Relaxed structures from a DFT study of interstitial F at the 1/2⟨110⟩ edge dislocation in Rh (Fm-3m)

They can include metastable forms and reference structures, such as a clean host or a free molecule. Learned potentials proposed many of the starting structures, and made any amorphous part.

The defect in the perfect supercell (FRh288), relaxed in PBEsol with the first 48 atoms held:
289
Lattice="21.3903 0 0 10.6951 19.6482 0 0 0 9.2623" pbc="T T T"
Rh 5.348 0 0
Rh 13.369 6.549 0
Rh 16.043 6.549 0
Rh 18.717 6.549 0
Rh 16.043 13.099 0
Rh 4.011 2.183 0.772
Rh 6.685 2.183 0.772
Rh 14.706 8.733 0.772
Rh 17.38 8.733 0.772
Rh 2.674 4.366 1.544
Rh 8.021 4.366 1.544
Rh 10.695 4.366 1.544
Rh 21.39 4.366 1.544
Rh 16.043 10.916 1.544
Rh 16.043 17.465 1.544
Rh 14.706 6.549 2.316
Rh 17.38 6.549 2.316
Rh 2.674 2.183 3.087
Rh 5.348 2.183 3.087
Rh 8.021 2.183 3.087
Rh 16.043 8.733 3.087
Rh 16.043 15.282 3.087
Rh 9.358 4.366 3.859
Rh 22.727 4.366 3.859
Rh 5.348 0 4.631
Rh 13.369 6.549 4.631
Rh 16.043 6.549 4.631
Rh 18.717 6.549 4.631
Rh 16.043 13.099 4.631
Rh 4.011 2.183 5.403
Rh 6.685 2.183 5.403
Rh 14.706 8.733 5.403
Rh 17.38 8.733 5.403
Rh 2.674 4.366 6.175
Rh 8.021 4.366 6.175
Rh 10.695 4.366 6.175
Rh 21.39 4.366 6.175
Rh 16.043 10.916 6.175
Rh 16.043 17.465 6.175
Rh 14.706 6.549 6.947
Rh 17.38 6.549 6.947
Rh 2.674 2.183 7.719
Rh 5.348 2.183 7.719
Rh 8.021 2.183 7.719
Rh 16.043 8.733 7.719
Rh 16.043 15.282 7.719
Rh 9.358 4.366 8.49
Rh 22.727 4.366 8.49
Rh 2.678 0.003 0.001
Rh 8.017 0.002 0
Rh 5.348 6.534 0.002
Rh 8.025 6.54 0.001
Rh 10.697 6.547 0
Rh 21.388 6.548 0
Rh 24.06 6.54 0
Rh 8.028 13.096 -0.001
Rh 10.711 13.094 0
Rh 13.375 13.097 0
Rh 18.711 13.096 0.001
Rh 21.376 13.095 -0.001
Rh 24.062 13.096 0
Rh 1.339 2.185 0.771
Rh 9.356 2.185 0.771
Rh 12.029 2.189 0.769
Rh 14.705 2.192 0.762
Rh 17.38 2.191 0.763
Rh 20.057 2.189 0.768
Rh 6.691 8.704 0.777
Rh 9.364 8.726 0.774
Rh 12.035 8.73 0.771
Rh 20.051 8.731 0.771
Rh 22.722 8.726 0.774
Rh 25.394 8.704 0.776
Rh 9.456 15.287 0.768
Rh 12.067 15.284 0.777
Rh 14.718 15.282 0.773
Rh 17.367 15.282 0.773
Rh 20.019 15.284 0.778
Rh 22.629 15.291 0.769
Rh 25.116 15.398 0.918
Rh 28.36 15.397 0.917
Rh 5.347 4.362 1.547
Rh 13.369 4.369 1.54
Rh 16.043 4.373 1.538
Rh 18.717 4.37 1.54
Rh 8.028 10.908 1.546
Rh 10.701 10.911 1.544
Rh 13.372 10.914 1.544
Rh 18.714 10.914 1.544
Rh 21.384 10.911 1.544
Rh 24.056 10.909 1.545
Rh 10.722 17.478 1.547
Rh 13.379 17.468 1.547
Rh 18.705 17.468 1.546
Rh 21.361 17.479 1.547
Rh 26.737 17.473 1.528
Rh 26.737 10.834 1.583
Rh 24.003 17.535 1.562
Rh 29.469 17.535 1.562
Rh 1.344 0.007 2.317
Rh 4.013 0.001 2.316
Rh 6.682 0.001 2.317
Rh 9.35 0.006 2.317
Rh 12.013 0.025 2.319
Rh 14.7 0.018 2.307
Rh 17.385 0.018 2.307
Rh 20.072 0.025 2.32
Rh 4.01 6.539 2.32
Rh 6.686 6.54 2.321
Rh 9.36 6.547 2.317
Rh 12.033 6.549 2.314
Rh 20.053 6.549 2.315
Rh 22.725 6.547 2.317
Rh 9.37 13.093 2.313
Rh 12.041 13.094 2.318
Rh 14.709 13.098 2.317
Rh 17.378 13.098 2.316
Rh 20.045 13.095 2.318
Rh 22.718 13.094 2.313
Rh 25.397 13.094 2.307
Rh 28.079 13.095 2.307
Rh 10.687 2.196 3.089
Rh 13.366 2.191 3.082
Rh 16.043 2.199 3.072
Rh 18.719 2.191 3.083
Rh 21.398 2.196 3.09
Rh 5.348 8.705 3.102
Rh 8.026 8.725 3.09
Rh 10.699 8.73 3.088
Rh 13.371 8.731 3.087
Rh 18.715 8.731 3.087
Rh 21.388 8.73 3.087
Rh 24.061 8.725 3.09
Rh 10.726 15.285 3.097
Rh 13.38 15.282 3.09
Rh 18.706 15.282 3.089
Rh 21.36 15.284 3.096
Rh 23.99 15.293 3.129
Rh 26.738 15.289 3.055
Rh 29.483 15.291 3.129
Rh 25.393 17.483 3.835
Rh 28.081 17.483 3.837
Rh 4.01 4.361 3.862
Rh 6.685 4.361 3.862
Rh 12.033 4.369 3.857
Rh 14.706 4.371 3.855
Rh 17.38 4.371 3.855
Rh 20.053 4.369 3.858
Rh 6.689 10.903 3.863
Rh 9.363 10.912 3.861
Rh 12.035 10.913 3.859
Rh 14.707 10.915 3.859
Rh 17.379 10.915 3.86
Rh 20.051 10.913 3.859
Rh 22.724 10.913 3.862
Rh 25.398 10.903 3.864
Rh 12.046 17.471 3.865
Rh 14.709 17.466 3.861
Rh 17.375 17.465 3.861
Rh 20.039 17.471 3.864
Rh 22.702 17.483 3.869
Rh 30.773 17.482 3.869
Rh 0.008 0.009 4.632
Rh 2.678 0.003 4.632
Rh 8.017 0.003 4.633
Rh 10.686 0.009 4.633
Rh 13.363 0.011 4.626
Rh 16.043 0.028 4.606
Rh 18.723 0.01 4.627
Rh 5.347 6.532 4.641
Rh 8.023 6.544 4.632
Rh 10.697 6.549 4.63
Rh 21.389 6.548 4.63
Rh 24.062 6.544 4.632
Rh 8.035 13.094 4.627
Rh 10.704 13.095 4.633
Rh 13.374 13.098 4.632
Rh 18.712 13.098 4.633
Rh 21.382 13.095 4.633
Rh 24.053 13.094 4.628
Rh 26.738 13.098 4.618
Rh 25.359 15.292 5.325
Rh 28.117 15.291 5.326
Rh 1.34 2.187 5.404
Rh 9.355 2.187 5.404
Rh 12.029 2.189 5.399
Rh 14.705 2.191 5.396
Rh 17.38 2.191 5.396
Rh 20.056 2.189 5.4
Rh 6.686 8.723 5.404
Rh 9.363 8.727 5.403
Rh 12.035 8.731 5.402
Rh 20.051 8.731 5.402
Rh 22.723 8.727 5.402
Rh 25.4 8.722 5.403
Rh 9.384 15.285 5.415
Rh 12.042 15.282 5.408
Rh 14.709 15.281 5.404
Rh 17.377 15.281 5.404
Rh 20.044 15.282 5.409
Rh 22.7 15.287 5.413
Rh 26.735 17.537 6.113
Rh 5.347 4.359 6.179
Rh 13.369 4.368 6.171
Rh 16.043 4.371 6.171
Rh 18.716 4.369 6.171
Rh 8.028 10.906 6.17
Rh 10.7 10.914 6.174
Rh 13.372 10.914 6.174
Rh 18.715 10.914 6.175
Rh 21.386 10.914 6.173
Rh 24.058 10.907 6.17
Rh 26.738 10.91 6.171
Rh 10.706 17.47 6.177
Rh 13.374 17.466 6.177
Rh 18.71 17.466 6.177
Rh 21.378 17.47 6.177
Rh 24.054 17.475 6.17
Rh 29.42 17.475 6.17
Rh 1.341 0.002 6.947
Rh 4.012 0.001 6.947
Rh 6.682 0.001 6.947
Rh 9.354 0.003 6.946
Rh 12.026 0.008 6.942
Rh 14.702 0.015 6.936
Rh 17.381 0.014 6.935
Rh 20.058 0.007 6.942
Rh 4.008 6.539 6.948
Rh 6.688 6.539 6.948
Rh 9.366 6.537 6.944
Rh 12.034 6.549 6.946
Rh 20.052 6.549 6.946
Rh 22.719 6.537 6.943
Rh 12.038 13.097 6.945
Rh 14.708 13.098 6.947
Rh 17.378 13.098 6.946
Rh 20.049 13.096 6.946
Rh 22.726 13.1 6.95
Rh 25.403 13.098 6.944
Rh 28.075 13.096 6.943
Rh 9.36 13.099 6.951
Rh 26.739 15.397 7.392
Rh 10.693 2.186 7.717
Rh 13.368 2.187 7.713
Rh 16.043 2.189 7.712
Rh 18.717 2.186 7.713
Rh 21.392 2.185 7.716
Rh 5.348 8.704 7.714
Rh 8.035 8.706 7.713
Rh 10.7 8.728 7.718
Rh 13.371 8.731 7.718
Rh 18.715 8.731 7.718
Rh 21.386 8.729 7.717
Rh 24.052 8.706 7.714
Rh 10.721 15.284 7.725
Rh 13.378 15.282 7.721
Rh 18.707 15.281 7.72
Rh 21.366 15.284 7.724
Rh 24.058 15.287 7.714
Rh 29.419 15.286 7.714
Rh 4.009 4.361 8.492
Rh 6.685 4.361 8.492
Rh 12.032 4.368 8.488
Rh 14.705 4.37 8.485
Rh 17.38 4.369 8.486
Rh 20.054 4.368 8.488
Rh 6.722 10.835 8.47
Rh 25.366 10.834 8.469
Rh 9.368 10.904 8.489
Rh 12.035 10.914 8.489
Rh 14.708 10.915 8.491
Rh 17.378 10.914 8.49
Rh 20.051 10.914 8.489
Rh 22.718 10.905 8.489
Rh 12.042 17.47 8.492
Rh 14.709 17.466 8.492
Rh 17.375 17.466 8.492
Rh 20.043 17.47 8.491
Rh 22.715 17.472 8.482
Rh 25.396 17.47 8.479
Rh 28.081 17.469 8.479
Rh 30.759 17.473 8.483
Rh 0.007 0.005 9.259
Rh 10.688 0.006 9.259
Rh 13.361 0.013 9.256
Rh 16.043 0.001 9.253
Rh 18.725 0.014 9.257
Rh 26.739 12.758 9.26
F 26.735 14.738 9.258

The defect in the perfect supercell (FRh288), relaxed in PBEsol with the first 44 atoms held:
289
Lattice="21.3903 0 0 10.6951 19.6482 0 0 0 9.2623" pbc="T T T"
Rh 5.348 0 0
Rh 13.369 6.549 0
Rh 16.043 6.549 0
Rh 18.717 6.549 0
Rh 16.043 13.099 0
Rh 4.011 2.183 0.772
Rh 6.685 2.183 0.772
Rh 14.706 8.733 0.772
Rh 17.38 8.733 0.772
Rh 10.695 4.366 1.544
Rh 21.39 4.366 1.544
Rh 16.043 10.916 1.544
Rh 16.043 17.465 1.544
Rh 4.011 0 2.316
Rh 6.685 0 2.316
Rh 14.706 6.549 2.316
Rh 17.38 6.549 2.316
Rh 2.674 2.183 3.087
Rh 5.348 2.183 3.087
Rh 8.021 2.183 3.087
Rh 16.043 8.733 3.087
Rh 16.043 15.282 3.087
Rh 5.348 0 4.631
Rh 13.369 6.549 4.631
Rh 16.043 6.549 4.631
Rh 18.717 6.549 4.631
Rh 16.043 13.099 4.631
Rh 4.011 2.183 5.403
Rh 6.685 2.183 5.403
Rh 14.706 8.733 5.403
Rh 17.38 8.733 5.403
Rh 10.695 4.366 6.175
Rh 21.39 4.366 6.175
Rh 16.043 10.916 6.175
Rh 16.043 17.465 6.175
Rh 4.011 0 6.947
Rh 6.685 0 6.947
Rh 14.706 6.549 6.947
Rh 17.38 6.549 6.947
Rh 2.674 2.183 7.719
Rh 5.348 2.183 7.719
Rh 8.021 2.183 7.719
Rh 16.043 8.733 7.719
Rh 16.043 15.282 7.719
Rh 2.677 0.002 0
Rh 8.019 0.002 0.001
Rh 10.69 0.005 -0.001
Rh 5.348 6.542 0.003
Rh 8.025 6.542 0.002
Rh 24.06 6.542 0.001
Rh 8.02 13.1 0.006
Rh 10.715 13.096 0
Rh 13.377 13.098 0
Rh 18.709 13.098 0.001
Rh 21.371 13.095 0
Rh 24.065 13.103 0.006
Rh 25.224 15.423 0.683
Rh 28.256 15.43 0.676
Rh 1.338 2.184 0.772
Rh 9.357 2.184 0.772
Rh 12.029 2.188 0.772
Rh 14.705 2.19 0.769
Rh 17.38 2.19 0.769
Rh 20.057 2.188 0.772
Rh 6.687 8.717 0.773
Rh 9.367 8.721 0.772
Rh 12.037 8.728 0.771
Rh 20.05 8.728 0.771
Rh 22.72 8.722 0.772
Rh 25.398 8.716 0.772
Rh 9.412 15.286 0.774
Rh 12.048 15.285 0.768
Rh 14.713 15.282 0.772
Rh 17.373 15.282 0.772
Rh 20.038 15.284 0.769
Rh 22.674 15.288 0.776
Rh 2.673 4.363 1.546
Rh 5.348 4.363 1.547
Rh 8.022 4.364 1.547
Rh 13.368 4.369 1.541
Rh 16.043 4.369 1.541
Rh 18.717 4.369 1.541
Rh 8.053 10.874 1.536
Rh 10.713 10.906 1.542
Rh 13.375 10.915 1.544
Rh 18.711 10.914 1.544
Rh 21.374 10.907 1.541
Rh 24.035 10.876 1.536
Rh 26.737 10.919 1.544
F 26.752 14.196 1.535
Rh 10.713 17.474 1.546
Rh 13.376 17.466 1.544
Rh 18.71 17.466 1.544
Rh 21.373 17.474 1.546
Rh 26.739 17.46 1.544
Rh 24.033 17.506 1.552
Rh 29.443 17.508 1.552
Rh 1.341 0.005 2.317
Rh 9.354 0.004 2.317
Rh 12.024 0.011 2.316
Rh 14.703 0.015 2.314
Rh 17.383 0.016 2.315
Rh 20.062 0.011 2.316
Rh 4.01 6.542 2.318
Rh 6.685 6.542 2.318
Rh 9.362 6.545 2.316
Rh 12.034 6.548 2.315
Rh 20.053 6.549 2.315
Rh 22.724 6.545 2.316
Rh 9.411 13.093 2.312
Rh 12.048 13.096 2.318
Rh 14.713 13.099 2.316
Rh 17.373 13.098 2.315
Rh 20.039 13.096 2.319
Rh 22.676 13.094 2.313
Rh 25.228 12.96 2.408
Rh 28.249 12.953 2.41
Rh 10.691 2.191 3.09
Rh 13.365 2.19 3.086
Rh 16.043 2.19 3.085
Rh 18.721 2.191 3.086
Rh 21.396 2.191 3.09
Rh 5.348 8.717 3.09
Rh 8.028 8.715 3.091
Rh 10.701 8.727 3.089
Rh 13.372 8.731 3.087
Rh 18.714 8.731 3.087
Rh 21.385 8.728 3.089
Rh 24.059 8.715 3.09
Rh 10.714 15.286 3.087
Rh 13.377 15.282 3.087
Rh 18.708 15.282 3.087
Rh 21.371 15.284 3.087
Rh 24.063 15.282 3.083
Rh 29.409 15.277 3.081
Rh 26.733 15.425 3.28
Rh 4.011 4.363 3.862
Rh 6.684 4.363 3.862
Rh 9.357 4.367 3.861
Rh 12.033 4.368 3.858
Rh 14.706 4.372 3.856
Rh 17.38 4.372 3.855
Rh 20.053 4.368 3.858
Rh 22.728 4.367 3.861
Rh 6.692 10.872 3.883
Rh 9.374 10.905 3.863
Rh 12.04 10.912 3.861
Rh 14.708 10.915 3.86
Rh 17.378 10.915 3.859
Rh 20.047 10.912 3.861
Rh 22.713 10.905 3.862
Rh 25.395 10.874 3.88
Rh 12.039 17.468 3.861
Rh 14.708 17.466 3.86
Rh 17.377 17.466 3.86
Rh 20.047 17.468 3.861
Rh 22.713 17.474 3.862
Rh 25.378 17.506 3.874
Rh 28.096 17.506 3.872
Rh 30.762 17.472 3.861
Rh 0.004 0.007 4.631
Rh 2.677 0.001 4.632
Rh 8.019 0.001 4.632
Rh 10.691 0.006 4.631
Rh 13.364 0.014 4.632
Rh 16.043 0.021 4.633
Rh 18.722 0.015 4.632
Rh 5.348 6.542 4.636
Rh 8.023 6.542 4.636
Rh 10.698 6.546 4.631
Rh 21.388 6.547 4.631
Rh 24.063 6.542 4.635
Rh 10.712 13.098 4.635
Rh 13.376 13.098 4.631
Rh 18.71 13.098 4.631
Rh 21.373 13.099 4.634
Rh 26.739 13.101 4.607
Rh 8.054 13.091 4.66
Rh 24.033 13.093 4.659
Rh 1.339 2.183 5.403
Rh 9.357 2.183 5.403
Rh 12.027 2.193 5.403
Rh 14.704 2.196 5.397
Rh 17.382 2.196 5.397
Rh 20.059 2.193 5.404
Rh 6.688 8.718 5.406
Rh 9.365 8.723 5.405
Rh 12.035 8.73 5.403
Rh 20.05 8.73 5.403
Rh 22.722 8.724 5.405
Rh 25.398 8.719 5.408
Rh 9.376 15.286 5.402
Rh 12.04 15.284 5.401
Rh 14.708 15.282 5.404
Rh 17.378 15.282 5.403
Rh 20.046 15.284 5.402
Rh 22.71 15.287 5.404
Rh 25.377 15.291 5.436
Rh 28.097 15.291 5.433
Rh 2.674 4.362 6.177
Rh 5.347 4.362 6.177
Rh 8.022 4.362 6.177
Rh 13.369 4.37 6.173
Rh 16.043 4.37 6.173
Rh 18.717 4.37 6.173
Rh 8.037 10.898 6.177
Rh 10.704 10.911 6.176
Rh 13.373 10.915 6.175
Rh 18.713 10.915 6.176
Rh 21.382 10.911 6.176
Rh 24.05 10.9 6.177
Rh 26.737 10.899 6.174
Rh 10.704 17.47 6.174
Rh 13.373 17.466 6.174
Rh 18.713 17.466 6.175
Rh 21.381 17.47 6.175
Rh 24.049 17.482 6.173
Rh 26.739 17.481 6.176
Rh 29.426 17.481 6.172
Rh 1.34 0.003 6.947
Rh 9.355 0.002 6.947
Rh 12.026 0.009 6.945
Rh 14.703 0.014 6.944
Rh 17.383 0.014 6.941
Rh 20.059 0.009 6.944
Rh 9.364 6.539 6.947
Rh 12.034 6.549 6.947
Rh 20.052 6.549 6.947
Rh 22.722 6.539 6.946
Rh 9.376 13.093 6.947
Rh 12.04 13.097 6.948
Rh 14.708 13.099 6.947
Rh 17.378 13.099 6.946
Rh 20.046 13.096 6.949
Rh 22.71 13.094 6.947
Rh 25.378 13.089 6.916
Rh 28.099 13.089 6.916
Rh 4.008 6.536 6.952
Rh 6.686 6.536 6.953
Rh 10.693 2.186 7.718
Rh 13.367 2.19 7.714
Rh 16.043 2.191 7.714
Rh 18.718 2.191 7.715
Rh 21.393 2.186 7.718
Rh 5.348 8.71 7.717
Rh 8.027 8.718 7.718
Rh 10.7 8.726 7.719
Rh 13.372 8.731 7.718
Rh 18.714 8.731 7.718
Rh 21.386 8.725 7.718
Rh 24.058 8.717 7.717
Rh 10.713 15.282 7.715
Rh 13.376 15.283 7.719
Rh 18.71 15.282 7.719
Rh 21.373 15.282 7.715
Rh 24.032 15.29 7.691
Rh 26.737 15.278 7.746
Rh 29.444 15.288 7.689
Rh 4.01 4.36 8.494
Rh 6.684 4.36 8.495
Rh 9.358 4.364 8.492
Rh 12.034 4.365 8.489
Rh 14.706 4.369 8.488
Rh 17.38 4.369 8.488
Rh 20.053 4.365 8.489
Rh 22.728 4.364 8.492
Rh 6.708 10.874 8.476
Rh 9.372 10.907 8.489
Rh 12.039 10.913 8.489
Rh 14.709 10.915 8.49
Rh 17.378 10.915 8.49
Rh 20.047 10.912 8.489
Rh 22.714 10.908 8.488
Rh 25.379 10.872 8.476
Rh 12.039 17.469 8.489
Rh 14.708 17.466 8.491
Rh 17.377 17.466 8.49
Rh 20.046 17.469 8.49
Rh 22.712 17.476 8.487
Rh 25.394 17.506 8.468
Rh 28.082 17.509 8.468
Rh 30.764 17.476 8.487
Rh 26.736 12.95 9.07
Rh 0.006 0.005 9.261
Rh 13.363 0.017 9.259
Rh 16.043 0.015 9.26
Rh 18.722 0.019 9.26
Rh 10.7 6.542 9.26
Rh 21.386 6.541 9.26
